Relaxed structures: Cmcm ScSi(001) on Cmcm Ta3N5(001)

1 cell of ScSi(001) on 1 of Ta3N5(001), with [100] along [100]; the film is strained by +3.6% and −2.8% in the plane and +0.7% along its normal. The learned potential PET-MAD placed the film on the substrate, for up to three pairs of terminations. DFT then relaxed up to 6 Å on each side of the interface, with the rest of the substrate held and the rest of the film rigid, and the same atoms of each slab alone.

The interface (25 N, 7 Sc, 7 Si and 15 Ta atoms), relaxed in r2SCAN+rVV10:
54
Lattice="3.874 0 0 1.937 5.1202 0 0 0 50.4" pbc="T T F"
N 1.934 2.02 6.675
Ta 3.871 1.461 6.94
N 1.935 4.817 7.397
Ta 1.936 3.241 8.5
N 3.873 2.507 8.61
N 1.939 4.658 10.008
N 1.937 1.987 10.412
Ta 3.876 1.38 10.609
Ta 1.937 3.752 11.822
N 3.874 3.158 11.962
N 3.874 0.482 12.429
Ta 3.874 2.016 13.773
N 1.937 2.694 13.773
N 3.874 0.482 15.117
N 3.874 3.158 15.585
Ta 1.937 3.752 15.725
Ta 3.874 1.369 16.958
N 1.937 1.963 17.098
N 1.937 4.639 17.565
N 3.874 2.426 18.909
Ta 1.937 3.104 18.909
N 1.937 4.639 20.253
N 1.937 1.963 20.721
Ta 3.874 1.369 20.861
Ta 1.937 3.752 22.094
N 3.874 3.158 22.234
N 3.874 0.482 22.701
Ta 3.874 2.016 24.045
N 1.937 2.694 24.045
N 3.874 0.482 25.389
N 3.874 3.158 25.857
Ta 1.937 3.752 25.997
Ta 3.874 1.38 27.22
N 1.937 1.969 27.374
N 1.937 4.644 27.83
N 3.874 2.42 29.195
Ta 1.938 3.146 29.203
N 1.941 4.682 30.493
Ta 3.873 1.331 31.046
N 1.936 2.119 31.081
Sc 1.933 3.764 32.484
Si 1.936 0.846 32.784
Sc 3.874 1.396 34.552
Si 3.873 4.236 34.557
Si 1.935 0.71 36.432
Sc 1.935 3.612 36.416
Sc 3.874 1.373 38.295
Si 3.874 4.24 38.295
Si 1.937 0.699 40.123
Sc 1.937 3.55 40.12
Sc 3.875 1.343 42.012
Si 3.874 4.223 41.96
Sc 1.937 3.62 43.761
Si 1.938 0.503 43.879

The slab of Cmcm Ta3N5(001) alone (25 N and 15 Ta atoms), relaxed in r2SCAN+rVV10:
40
Lattice="3.874 0 0 1.937 5.1202 0 0 0 38.4" pbc="T T F"
N 1.934 2.02 6.963
Ta 3.871 1.461 7.229
N 1.935 4.817 7.685
Ta 1.936 3.241 8.788
N 3.873 2.507 8.898
N 1.939 4.658 10.296
N 1.937 1.987 10.7
Ta 3.876 1.38 10.897
Ta 1.937 3.752 12.11
N 3.874 3.158 12.25
N 3.874 0.482 12.717
Ta 3.874 2.016 14.061
N 1.937 2.694 14.061
N 3.874 0.482 15.405
N 3.874 3.158 15.873
Ta 1.937 3.752 16.013
Ta 3.874 1.369 17.246
N 1.937 1.963 17.386
N 1.937 4.639 17.853
N 3.874 2.426 19.197
Ta 1.937 3.104 19.197
N 1.937 4.639 20.541
N 1.937 1.963 21.009
Ta 3.874 1.369 21.149
Ta 1.937 3.752 22.382
N 3.874 3.158 22.522
N 3.874 0.482 22.989
Ta 3.874 2.016 24.333
N 1.937 2.694 24.333
N 3.874 0.482 25.677
N 3.874 3.158 26.145
Ta 1.937 3.752 26.285
Ta 3.874 1.395 27.486
N 1.937 1.979 27.696
N 1.937 4.657 28.095
N 3.874 2.505 29.511
Ta 1.937 3.274 29.589
N 1.937 4.801 30.752
Ta 3.874 1.466 31.175
N 1.937 2.005 31.415

The strained slab of Cmcm ScSi(001) alone (7 Sc and 7 Si atoms), relaxed in r2SCAN+rVV10:
14
Lattice="3.874 0 0 1.937 5.1202 0 0 0 25.6" pbc="T T F"
Si 1.937 0.556 7.158
Sc 1.938 3.657 7.287
Sc 3.876 1.371 9.052
Si 3.876 4.289 9.083
Si 1.939 0.781 10.948
Sc 1.939 3.616 10.942
Sc 3.876 1.411 12.801
Si 3.876 4.278 12.801
Si 1.939 0.737 14.629
Sc 1.94 3.588 14.626
Sc 3.877 1.381 16.518
Si 3.877 4.261 16.466
Sc 1.939 3.659 18.267
Si 1.941 0.541 18.385
